Relaxed structures from a DFT study of interstitial N at the coincidence interface of B20 CoSi(001) with N-terminated TiN(111)

They can include metastable forms and reference structures, such as a clean host or a free molecule. Learned potentials proposed many of the starting structures, and made any amorphous part.

A periodic cell (Co72N61Si72Ti45), relaxed in r2SCAN with the first 54 atoms held:
250
Lattice="8.7644 0 0 -4.3822 13.1466 0 0.7467 -0.1852 22.2947" pbc="T T T"
Ti 0.09 1.75 17.892
Ti 5.977 6.956 17.897
Ti 0.124 12.297 17.925
Ti 6.015 1.684 18.019
Ti 1.597 4.384 18.033
Ti 4.493 4.379 17.973
Ti 3.064 6.923 18.027
Ti 3.074 1.722 18.06
Ti 7.395 4.309 18.058
Ti 0.034 7.047 18.051
Ti 1.582 9.596 18.06
Ti 4.477 9.56 18.067
Ti -1.312 9.662 18.142
Ti -2.784 12.291 18.069
Ti 3.059 12.15 18.187
N 5.948 5.239 18.941
N 3.077 0.031 19.008
N 5.958 -0.015 18.958
N 1.532 2.603 18.969
N 4.574 2.638 19.04
N 7.462 2.602 19.043
N 3.011 5.203 19.038
N 0.084 5.272 19.012
N 8.906 0.105 19.114
N 4.559 7.703 19.064
N -1.406 7.953 19.092
N 0.186 10.664 19.104
N 1.567 7.877 19.211
N 3.033 10.432 19.178
N -2.846 10.471 19.238
Co 2.188 0.262 20.638
Si 5.327 7.133 20.629
Co -2.133 9.058 20.647
Co 2.132 9.245 20.639
Co 6.234 0.248 20.744
Si 5.294 2.733 20.652
Si 1.304 2.799 20.677
Si 0.887 11.247 20.675
Si -0.209 4.94 20.756
Co 2.172 4.979 20.778
Co 6.237 5.01 20.767
Si 1.281 7.085 20.806
Si -3.098 11.272 20.809
Si 8.546 0.301 20.894
Co 7.627 2.656 21.034
Co 3.392 11.308 21.538
Si 4.17 0.264 21.617
Si -0.113 9.065 21.648
Si 4.188 4.735 21.657
Co -0.956 6.961 21.7
Si 4.215 9.076 21.666
Co 3.294 2.582 21.787
Co 3.347 6.999 21.851
Co -1.056 11.274 21.852
Co 0.28 1.769 0.295
Co 4.83 1.877 0.498
Si 5.762 4.082 0.531
Si 1.234 4.105 0.633
Co 0.415 6.202 0.625
Co 4.819 10.544 0.616
Co 0.461 10.611 0.622
Si 1.323 12.822 0.6
Si -3.136 12.875 0.625
Co 4.826 6.247 0.666
Si 5.695 8.431 0.663
Si 1.286 8.494 0.707
Si 7.023 1.876 1.269
Si -1.687 6.203 1.449
Si 2.686 1.851 1.477
Co -0.841 3.961 1.529
Co 3.59 4.003 1.537
Si 2.691 6.237 1.548
Si 2.67 10.672 1.455
Co -0.82 12.787 1.542
Co 3.545 12.783 1.508
Co -0.819 8.377 1.564
Co 3.57 8.409 1.585
Si -1.679 10.611 1.559
Co 5.747 0.562 2.745
Co 1.342 0.556 2.772
Si 0.473 2.662 2.797
Si 4.899 2.674 2.791
Co 1.351 4.902 2.797
Co 5.757 4.9 2.774
Co 1.363 9.325 2.825
Co 5.744 9.301 2.824
Si 0.502 11.468 2.845
Si 4.872 11.458 2.835
Si 0.497 7.055 2.861
Si 4.895 7.055 2.859
Si 7.872 0.508 3.619
Si -0.874 4.862 3.647
Si 3.506 0.496 3.651
Co 2.625 2.715 3.68
Co 7.013 2.716 3.674
Si 3.514 4.859 3.656
Co -1.737 7.101 3.711
Co 2.636 7.108 3.72
Si -0.872 9.248 3.691
Si 3.501 9.271 3.683
Co -1.741 11.496 3.719
Co 2.642 11.504 3.697
Co 0.45 1.807 4.955
Co 4.839 1.812 4.951
Si 1.318 4.049 5.005
Si 5.705 4.039 5.001
Co 0.452 6.195 4.986
Co 4.836 6.188 4.973
Si 1.318 8.438 5.034
Si 5.719 8.438 5.035
Co 0.452 10.593 4.976
Co 4.845 10.587 4.975
Si -3.059 12.82 5.007
Si 1.314 12.814 5.006
Si 2.713 1.849 5.826
Si 7.071 1.872 5.818
Si -1.671 6.25 5.84
Si 2.697 6.245 5.84
Si 2.701 10.634 5.847
Co -0.821 4.005 5.874
Co 3.563 3.982 5.862
Co -0.807 8.394 5.915
Co 3.564 8.392 5.884
Si -1.655 10.629 5.87
Co -0.817 12.76 5.88
Co 3.561 12.767 5.872
Co 1.421 0.532 7.124
Co 5.759 0.528 7.098
Si 0.54 2.698 7.141
Co 1.391 4.926 7.144
Co 5.779 4.897 7.12
Co 1.366 9.324 7.12
Si 4.888 2.641 7.218
Si 4.905 7.071 7.161
Co 5.826 9.302 7.155
Si 4.931 11.459 7.162
Si 0.523 7.103 7.264
Si 0.498 11.431 7.279
Si 7.87 0.516 7.968
Si 3.503 4.814 7.998
Si -0.855 4.881 8.05
Co -1.719 7.065 8.044
Si 3.436 9.213 8.039
Si 3.58 0.443 8.082
Co 2.686 2.697 8.082
Co 7.038 2.772 8.075
Co 2.637 7.099 8.068
Co -1.671 11.432 8.15
Co 2.653 11.561 8.064
Si -0.766 9.232 8.188
Co 0.437 1.841 9.16
Co 4.812 6.125 9.168
Co 4.808 10.529 9.168
Co 0.526 6.161 9.323
Si -3.085 12.857 9.332
Co 4.859 1.797 9.396
Si 1.361 4.05 9.371
Si 5.678 4.028 9.352
Si 5.673 8.384 9.352
N 1.943 11.578 9.841
Co 0.159 10.417 10.12
Si 7.155 1.833 10.182
Si 2.752 6.045 10.219
Co 3.617 8.186 10.202
Co 3.668 12.779 10.156
Co -1.072 8.089 10.276
Si 1.257 8.168 10.315
Co -1.087 12.85 10.287
Si 2.38 1.878 10.357
Co 3.613 3.857 10.406
Co -0.671 4.055 10.375
Si 6.786 5.975 10.396
Si -2.071 10.478 10.392
Si 1.174 13.033 10.409
Si 3.02 10.369 10.477
N 7.369 2.622 11.785
N 3.025 5.256 11.819
N 1.624 2.466 11.918
N 4.466 2.699 11.924
N 0.045 5.166 11.941
N 8.825 -0.085 11.99
N 6.012 5.422 11.964
N 4.45 7.931 11.996
N -2.753 10.498 12.021
N 0.184 10.522 12.036
N 5.886 -0.066 12.111
N 3.024 0.015 12.075
N 1.529 7.847 12.056
N -1.359 7.887 12.099
N 3.003 10.501 12.17
Ti 0.133 3.479 12.885
Ti 7.432 0.858 12.973
Ti 4.466 1.009 13.005
Ti 3.018 3.528 12.987
Ti 5.918 3.565 12.965
Ti 1.502 6.084 13.01
Ti 4.516 6.204 12.983
Ti 3.047 8.713 13.044
Ti 0.085 8.821 12.993
Ti 4.527 11.431 13.026
Ti -1.295 11.459 12.997
Ti 1.549 0.835 13.071
Ti -1.322 6.171 13.121
Ti 5.947 8.753 13.051
Ti 1.551 11.385 13.195
N 4.484 4.409 14.24
N 0.088 1.724 14.274
N 3.03 1.757 14.297
N 5.95 1.772 14.253
N 1.551 4.343 14.253
N 7.421 4.35 14.262
N 0.126 6.991 14.343
N 3.008 6.992 14.3
N 5.943 7.024 14.319
N -2.813 12.233 14.335
N 3.048 12.261 14.345
N -1.344 9.639 14.358
N 1.558 9.614 14.389
N 4.491 9.628 14.355
N 0.099 12.252 14.374
Ti 7.405 2.642 15.443
Ti 3.028 -0.013 15.523
Ti 5.967 0.026 15.516
Ti 1.566 2.61 15.485
Ti 4.495 2.633 15.491
Ti 0.108 5.205 15.54
Ti 3.033 5.252 15.472
Ti 5.947 5.266 15.483
Ti -1.337 7.892 15.54
Ti 4.471 7.87 15.544
Ti 8.858 -0.056 15.566
Ti 1.56 7.874 15.552
Ti -2.808 10.488 15.578
Ti 0.09 10.484 15.586
Ti 3.049 10.486 15.607
N 1.583 0.862 16.737
N 4.496 0.91 16.719
N 7.42 0.866 16.701
N 0.099 3.501 16.692
N 3.022 3.496 16.707
N 5.963 3.495 16.681
N -1.327 6.123 16.712
N 1.557 6.12 16.742
N 4.475 6.098 16.71
N 3.029 8.72 16.806
N 0.103 8.775 16.803
N 5.962 8.769 16.767
N -1.366 11.387 16.775
N 1.605 11.385 16.759
N 4.496 11.364 16.823

A periodic cell (Co72N61Si72Ti45), relaxed in r2SCAN with the first 54 atoms held:
250
Lattice="8.7644 0 0 -4.3822 13.1466 0 0.7467 -0.1852 22.2947" pbc="T T T"
Ti 0.09 1.75 17.892
Ti 5.977 6.956 17.897
Ti 0.124 12.297 17.925
Ti 6.015 1.684 18.019
Ti 1.597 4.384 18.033
Ti 4.493 4.379 17.973
Ti 3.064 6.923 18.027
Ti 3.074 1.722 18.06
Ti 7.395 4.309 18.058
Ti 0.034 7.047 18.051
Ti 1.582 9.596 18.06
Ti 4.477 9.56 18.067
Ti -1.312 9.662 18.142
Ti -2.784 12.291 18.069
Ti 3.059 12.15 18.187
N 5.948 5.239 18.941
N 3.077 0.031 19.008
N 5.958 -0.015 18.958
N 1.532 2.603 18.969
N 4.574 2.638 19.04
N 7.462 2.602 19.043
N 3.011 5.203 19.038
N 0.084 5.272 19.012
N 8.906 0.105 19.114
N 4.559 7.703 19.064
N -1.406 7.953 19.092
N 0.186 10.664 19.104
N 1.567 7.877 19.211
N 3.033 10.432 19.178
N -2.846 10.471 19.238
Co 2.188 0.262 20.638
Si 5.327 7.133 20.629
Co -2.133 9.058 20.647
Co 2.132 9.245 20.639
Co 6.234 0.248 20.744
Si 5.294 2.733 20.652
Si 1.304 2.799 20.677
Si 0.887 11.247 20.675
Si -0.209 4.94 20.756
Co 2.172 4.979 20.778
Co 6.237 5.01 20.767
Si 1.281 7.085 20.806
Si -3.098 11.272 20.809
Si 8.546 0.301 20.894
Co 7.627 2.656 21.034
Co 3.392 11.308 21.538
Si 4.17 0.264 21.617
Si -0.113 9.065 21.648
Si 4.188 4.735 21.657
Co -0.956 6.961 21.7
Si 4.215 9.076 21.666
Co 3.294 2.582 21.787
Co 3.347 6.999 21.851
Co -1.056 11.274 21.852
Co 0.279 1.775 0.303
Co 4.83 1.883 0.509
Si 5.765 4.09 0.544
Si 1.235 4.111 0.644
Co 0.419 6.211 0.638
Co 0.459 10.618 0.635
Co 4.816 10.554 0.627
Si 1.325 12.833 0.613
Si -3.136 12.882 0.638
Co 4.828 6.251 0.676
Si 5.698 8.44 0.674
Si 1.289 8.503 0.717
Si 7.024 1.89 1.287
Si 2.687 1.864 1.49
Si -1.685 6.218 1.462
Si 2.67 10.69 1.467
Co 3.543 12.801 1.532
Co -0.839 3.974 1.554
Co 3.592 4.013 1.552
Si 2.696 6.251 1.559
Co -0.818 8.395 1.578
Co 3.571 8.424 1.599
Si -1.68 10.632 1.573
Co -0.82 12.802 1.558
Co 1.343 0.577 2.795
Co 5.747 0.583 2.771
Si 0.474 2.683 2.825
Si 4.901 2.693 2.818
Co 1.358 4.921 2.813
Co 5.76 4.919 2.796
Co -3.022 9.328 2.841
Co 1.366 9.352 2.84
Si 0.502 7.079 2.876
Si 4.899 7.074 2.876
Si 0.503 11.494 2.87
Si 4.87 11.483 2.858
Si 7.869 0.535 3.65
Si 3.51 0.521 3.682
Co 2.629 2.739 3.705
Co 7.011 2.741 3.712
Si -0.873 4.888 3.671
Si 3.523 4.883 3.679
Co -1.734 7.132 3.732
Co 2.643 7.137 3.737
Si -0.866 9.286 3.707
Si 3.503 9.304 3.702
Co -1.745 11.535 3.746
Co 2.638 11.542 3.725
Co 0.445 1.839 4.988
Co 4.841 1.836 4.99
Si 1.323 4.077 5.025
Si 5.712 4.067 5.046
Co 0.464 6.227 5
Co 4.853 6.215 5.004
Co 0.453 10.637 5.01
Co 4.823 10.629 5.014
Si -3.07 12.851 5.049
Si 1.338 8.487 5.056
Si 5.721 8.476 5.051
Si 1.315 12.849 5.071
Si 2.705 1.878 5.857
Si 7.069 1.891 5.873
Co -0.826 4.035 5.907
Co 3.577 4.011 5.902
Si -1.661 6.29 5.87
Si 2.72 6.284 5.858
Co 3.576 8.435 5.915
Co -0.79 8.455 5.928
Si -1.661 10.688 5.895
Si 2.686 10.692 5.892
Co 3.541 12.802 5.926
Co -0.804 12.798 5.952
Co 1.423 4.957 7.145
Co 1.388 0.568 7.166
Co 5.754 0.577 7.202
Si 0.529 2.733 7.168
Co 5.791 4.933 7.195
Si 4.934 7.108 7.204
Si 0.566 7.158 7.229
Co 1.401 9.398 7.161
Co 5.804 9.362 7.156
Si 4.884 11.504 7.226
Si 4.884 2.666 7.278
Si 0.489 11.489 7.427
Si 3.53 4.862 8.044
Co -1.674 7.146 8.039
Si 3.55 0.535 8.132
Si 7.841 0.48 8.089
Co 2.682 2.731 8.091
Si -0.839 4.935 8.053
Co 2.687 7.149 8.086
Si -0.766 9.345 8.119
Si 3.479 9.257 8.077
Co 7.016 2.813 8.159
Co -1.727 11.508 8.157
Co 2.521 11.569 8.387
Co 0.41 1.888 9.184
Co 4.851 6.177 9.245
Co 4.792 10.599 9.23
Co 0.602 6.206 9.253
Si 5.738 8.469 9.348
Si 1.397 4.085 9.367
Si 5.654 4.084 9.417
Si -3.117 12.893 9.393
Co 4.855 1.866 9.595
Co 0.448 10.581 9.995
Si 7.136 1.85 10.237
Si 2.78 6.087 10.239
Co 3.7 8.191 10.24
Co -0.899 8.448 10.157
Si 1.267 12.847 10.177
Co -0.604 4.05 10.331
Si 1.377 8.245 10.267
Co -1.065 12.863 10.281
Si 2.35 1.866 10.36
Co 3.532 3.883 10.399
Si 2.823 10.385 10.355
Si -1.974 10.523 10.37
Co 3.672 12.874 10.369
N 6.244 5.347 10.654
Si -1.022 6.351 10.721
N 4.477 2.666 11.841
N 7.379 2.661 11.799
N 2.993 5.25 11.825
N 1.617 2.462 11.918
N -0.078 5.251 11.9
N -1.368 7.699 11.945
N 8.914 -0.061 12.02
N 5.91 5.232 12.024
N 1.518 7.84 12.021
N 4.467 7.881 11.98
N -2.732 10.475 11.985
N 0.161 10.521 11.98
N 1.592 13.018 11.957
N 3.027 -0.011 12.073
N 3.003 10.515 12.075
Ti 4.509 0.943 12.867
Ti 0.127 3.468 12.888
Ti 0.055 8.789 12.918
Ti 7.446 0.821 12.961
Ti 3.017 3.493 12.976
Ti 4.455 6.171 13.024
Ti 3.04 8.729 12.994
Ti 5.921 8.711 13.033
Ti -1.293 11.426 12.997
Ti 4.541 11.394 12.982
Ti 1.573 0.82 13.105
Ti 5.904 3.48 13.052
Ti 1.504 6.109 13.053
Ti 1.557 11.354 13.141
Ti -1.389 6.091 13.257
N 5.95 1.712 14.238
N 1.54 4.339 14.237
N 0.095 1.73 14.267
N 3.057 1.738 14.278
N 7.414 4.323 14.287
N 4.464 4.373 14.261
N 0.111 6.996 14.338
N 2.993 6.998 14.292
N 5.918 7.014 14.323
N -1.339 9.607 14.311
N 1.555 9.597 14.338
N 4.496 9.616 14.31
N -2.807 12.217 14.328
N 0.118 12.241 14.336
N 3.055 12.242 14.308
Ti 7.411 2.636 15.444
Ti 3.046 -0.018 15.509
Ti 5.975 0.018 15.483
Ti 1.569 2.617 15.474
Ti 4.495 2.602 15.479
Ti 3.019 5.232 15.47
Ti 5.924 5.247 15.511
Ti -1.343 7.896 15.529
Ti 1.552 7.875 15.524
Ti 4.469 7.856 15.526
Ti 8.863 -0.07 15.562
Ti 0.1 5.198 15.55
Ti -2.795 10.486 15.554
Ti 0.099 10.475 15.554
Ti 3.062 10.487 15.571
N 1.59 0.856 16.727
N 4.502 0.895 16.712
N 7.423 0.854 16.695
N 0.105 3.489 16.694
N 3.025 3.483 16.705
N 5.961 3.478 16.686
N -1.332 6.118 16.716
N 1.552 6.118 16.738
N 4.463 6.098 16.719
N 1.61 11.371 16.743
N 3.021 8.721 16.794
N 0.103 8.774 16.793
N 5.957 8.768 16.758
N -1.359 11.381 16.763
N 4.497 11.359 16.814

A periodic cell (Co72N61Si72Ti45), relaxed in r2SCAN with the first 54 atoms held:
250
Lattice="8.7644 0 0 -4.3822 13.1466 0 0.7467 -0.1852 22.2947" pbc="T T T"
Ti 0.09 1.75 17.892
Ti 5.977 6.956 17.897
Ti 0.124 12.297 17.925
Ti 6.015 1.684 18.019
Ti 1.597 4.384 18.033
Ti 4.493 4.379 17.973
Ti 3.064 6.923 18.027
Ti 3.074 1.722 18.06
Ti 7.395 4.309 18.058
Ti 0.034 7.047 18.051
Ti 1.582 9.596 18.06
Ti 4.477 9.56 18.067
Ti -1.312 9.662 18.142
Ti -2.784 12.291 18.069
Ti 3.059 12.15 18.187
N 5.948 5.239 18.941
N 3.077 0.031 19.008
N 5.958 -0.015 18.958
N 1.532 2.603 18.969
N 4.574 2.638 19.04
N 7.462 2.602 19.043
N 3.011 5.203 19.038
N 0.084 5.272 19.012
N 8.906 0.105 19.114
N 4.559 7.703 19.064
N -1.406 7.953 19.092
N 0.186 10.664 19.104
N 1.567 7.877 19.211
N 3.033 10.432 19.178
N -2.846 10.471 19.238
Co 2.188 0.262 20.638
Si 5.327 7.133 20.629
Co -2.133 9.058 20.647
Co 2.132 9.245 20.639
Co 6.234 0.248 20.744
Si 5.294 2.733 20.652
Si 1.304 2.799 20.677
Si 0.887 11.247 20.675
Si -0.209 4.94 20.756
Co 2.172 4.979 20.778
Co 6.237 5.01 20.767
Si 1.281 7.085 20.806
Si -3.098 11.272 20.809
Si 8.546 0.301 20.894
Co 7.627 2.656 21.034
Co 3.392 11.308 21.538
Si 4.17 0.264 21.617
Si -0.113 9.065 21.648
Si 4.188 4.735 21.657
Co -0.956 6.961 21.7
Si 4.215 9.076 21.666
Co 3.294 2.582 21.787
Co 3.347 6.999 21.851
Co -1.056 11.274 21.852
Co 0.277 1.76 0.294
Co 4.825 1.866 0.499
Si 5.756 4.069 0.527
Si 1.228 4.096 0.63
Co 0.411 6.195 0.622
Co 4.816 10.537 0.619
Co 0.455 10.602 0.629
Si 1.314 12.81 0.602
Si -3.144 12.863 0.627
Co 4.821 6.24 0.665
Si 5.69 8.424 0.666
Si 1.281 8.485 0.711
Si 7.016 1.852 1.271
Si -1.693 6.188 1.444
Si 2.674 1.828 1.473
Co -0.848 3.939 1.52
Co 3.585 3.983 1.532
Si 2.683 6.225 1.546
Si 2.661 10.656 1.461
Co -0.826 12.765 1.546
Co 3.538 12.762 1.511
Co -0.825 8.366 1.565
Co 3.563 8.399 1.589
Si -1.69 10.597 1.564
Co 1.334 0.522 2.78
Co 5.737 0.529 2.755
Si 0.462 2.632 2.787
Si 4.886 2.642 2.787
Co 1.343 4.88 2.791
Co 5.75 4.875 2.763
Co 1.349 9.306 2.835
Co 5.729 9.285 2.834
Si 0.486 7.035 2.859
Si 4.885 7.035 2.855
Si 0.487 11.442 2.863
Si 4.856 11.431 2.851
Si 7.858 0.466 3.625
Si -0.884 4.83 3.634
Si 3.503 4.829 3.644
Si 3.49 0.453 3.661
Co 2.612 2.677 3.672
Co 7.003 2.674 3.67
Co -1.747 7.077 3.706
Co 2.623 7.086 3.722
Si -0.885 9.226 3.699
Si 3.482 9.246 3.694
Co -1.758 11.462 3.742
Co 2.628 11.473 3.712
Co 0.434 1.763 4.941
Co 4.826 1.76 4.944
Si 1.308 4.007 4.99
Si 5.691 3.993 4.974
Co 0.442 6.161 4.981
Co 4.83 6.153 4.954
Si 1.302 8.409 5.047
Si 5.7 8.409 5.034
Co 0.431 10.559 5.007
Co 4.801 10.552 5.011
Si -3.089 12.773 5.025
Si 1.294 12.767 5.035
Si 2.684 1.784 5.807
Si 7.057 1.796 5.813
Co -0.832 3.949 5.844
Co 3.556 3.93 5.831
Si -1.685 6.21 5.821
Si 2.691 6.191 5.825
Co -0.832 8.365 5.917
Co 3.543 8.359 5.902
Si -1.681 10.594 5.901
Si 2.651 10.617 5.886
Co -0.832 12.7 5.915
Co 3.532 12.709 5.899
Co 1.367 0.468 7.145
Co 5.754 0.458 7.143
Si 0.51 2.632 7.122
Co 5.781 4.835 7.082
Co 1.375 4.867 7.124
Si 4.901 7.014 7.133
Si 4.872 2.578 7.187
Si 0.498 7.053 7.228
Co 1.352 9.289 7.156
Co 5.786 9.266 7.16
Si 4.874 11.416 7.225
Si 0.462 11.384 7.403
Co 2.656 2.596 8.007
Co 7.029 2.686 8.032
Si 3.499 4.742 7.957
Si -0.877 4.802 7.992
Co -1.76 7.037 8.029
Co 2.685 7.081 8.019
Si 3.438 9.212 8.033
Si 3.517 0.398 8.079
Si 7.814 0.382 8.072
Si -0.785 9.172 8.18
Co -1.725 11.368 8.196
Co 2.483 11.485 8.407
Co 0.404 1.792 9.148
Co 4.871 6.027 9.135
Co 4.756 10.502 9.229
Co 4.914 1.693 9.326
Si 1.351 3.982 9.333
Si 5.734 3.957 9.324
Co 0.328 6.105 9.282
Si 5.653 8.357 9.346
Si -3.124 12.812 9.378
N 2.027 6.952 9.793
Co 0.329 10.451 10.023
Co 3.619 3.642 10.091
Si 7.126 1.811 10.2
Co 3.659 8.114 10.17
Si 1.258 12.786 10.153
Co -1.099 8.088 10.261
Co -1.074 12.811 10.268
Si 2.322 1.812 10.359
Co -0.69 3.991 10.365
Si 3.117 5.763 10.427
Si 6.797 5.938 10.391
Si 2.785 10.319 10.358
Si -2.017 10.384 10.374
Co 3.67 12.821 10.376
Si 1.143 8.295 10.483
N 7.379 2.647 11.78
N 1.645 2.493 11.925
N 4.472 2.747 11.893
N 1.584 13.037 11.932
N 3.04 0.036 12.043
N 8.917 -0.033 12.01
N 0.057 5.201 11.952
N 6.017 5.435 11.976
N 4.447 7.953 12.001
N -2.745 10.506 11.982
N 0.159 10.526 12.017
N 3.007 5.375 12.077
N -1.345 7.92 12.11
N 1.498 7.917 12.142
N 2.983 10.524 12.07
Ti 7.439 0.868 12.938
Ti 4.512 0.985 12.914
Ti 0.151 3.508 12.885
Ti 3.056 3.52 12.959
Ti 5.93 3.582 12.964
Ti 4.535 6.237 13.035
Ti 3.049 8.768 13.049
Ti 5.937 8.774 13.045
Ti 4.523 11.434 12.979
Ti -1.298 11.473 12.978
Ti 1.575 0.85 13.101
Ti 1.492 6.132 13.074
Ti -1.322 6.207 13.115
Ti 0.058 8.864 13.088
Ti 1.554 11.406 13.144
N 5.966 1.777 14.217
N 0.101 1.745 14.273
N 3.067 1.769 14.278
N 1.557 4.36 14.264
N 4.5 4.418 14.259
N 7.429 4.365 14.263
N 3.01 7.037 14.341
N 5.951 7.049 14.335
N 4.491 9.655 14.339
N -2.806 12.248 14.322
N 0.116 12.284 14.331
N 3.057 12.273 14.303
N 0.113 7.017 14.379
N 1.566 9.649 14.391
N -1.355 9.676 14.365
Ti 7.419 2.65 15.436
Ti 3.049 0.015 15.506
Ti 5.983 0.047 15.483
Ti 1.58 2.632 15.482
Ti 4.512 2.637 15.474
Ti 3.039 5.262 15.491
Ti 5.961 5.277 15.498
Ti 8.865 -0.042 15.553
Ti 0.097 5.226 15.554
Ti -1.345 7.921 15.562
Ti 1.563 7.902 15.579
Ti 4.479 7.894 15.561
Ti -2.801 10.519 15.567
Ti 0.105 10.525 15.578
Ti 3.051 10.513 15.59
N 1.592 0.868 16.73
N 4.507 0.913 16.709
N 7.424 0.876 16.692
N 0.106 3.504 16.69
N 3.032 3.497 16.706
N 5.971 3.501 16.677
N -1.325 6.135 16.724
N 1.559 6.131 16.749
N 4.478 6.107 16.714
N 3.031 8.739 16.808
N 0.104 8.799 16.808
N 5.959 8.793 16.778
N -1.363 11.405 16.769
N 1.609 11.402 16.751
N 4.496 11.383 16.819
